LaMg5 (F-43m)

This crystal was built from LaAg5 (F-43m; itself a constructed crystal) by replacing Ag by Mg.

Our DFT code relaxed the cell in r2SCAN, with our DFT code's soft PAW datasets, plane waves to 500 eV, Gaussian smearing of 0.1 eV. A copy was also relaxed with the hybrid HSE06 (our DFT code), PBEsol (our DFT code) and the machine-learned potential PET-OMAD-S.

Computing times, on virtual CPUs of a shared AMD EPYC server
Method | k-points | One run
r2SCAN (our DFT code) | 9×9×9 | 35 s on 1 CPU
r2SCAN (GPAW) | 9×9×9 | not given
PBEsol (our DFT code) | 9×9×9 | 30 s on 1 CPU
r2SCAN+SOC (our DFT code) | 9×9×9 | 57 s on 1 CPU
HSE06 (our DFT code) | 7×7×7 | 36 s on 6 CPUs
PET-OMAD-S | n/a | under 1 s on 1 CPU
One run is the wall time to compute the 6-atom cell from scratch, at fixed geometry with those k-points, plus any analysis of its bands, orbitals and charges, which differs between methods.

A machine-learned potential finds that this structure, once disturbed, distorts and gains at least 6 meV per atom. HSE06 tends to make a metal's bands too wide and its moments too large, so a GGA is often nearer to measurement. The density of states is a broadened average over interpolated bands, and can be 20% or more from the value at the Fermi level itself.

Cubic, F-43m (No. 216), with a = 8.557 Å
Mg 4c (1/4, 1/4, 1/4), 16e (0.125, 0.125, 0.625)
La 4a (0, 0, 0)

Property | Method and value
Formation energy (eV/atom) | r2SCAN gives −0.026, HSE06 gives −0.041, PBEsol gives −0.015, PET-OMAD-S gives 0.002
Volume per atom (Å³) | r2SCAN gives 26.11, HSE06 gives 26.26, PBEsol gives 25.49, PET-OMAD-S gives 25.60
Bulk modulus (GPa) | HSE06 gives 36, PBEsol gives 37, PET-OMAD-S gives 33
Density of states at E_F (states/eV per atom) | r2SCAN gives 0.52, HSE06 gives 0.47, PBEsol gives 0.57
Shear modulus (GPa) | PBEsol gives 16, PET-OMAD-S gives 8
Debye temperature from elasticity (K) | PBEsol gives 268, PET-OMAD-S gives 196
Highest phonon at Γ (cm⁻¹) | HSE06 gives 322, PBEsol gives 332, PET-OMAD-S gives 321

It has no band gap in r2SCAN, and the states at the Fermi level are mainly La d and Mg p. It has none in HSE06 either.

At 0 K, PBEsol finds no imaginary vibration at the zone centre.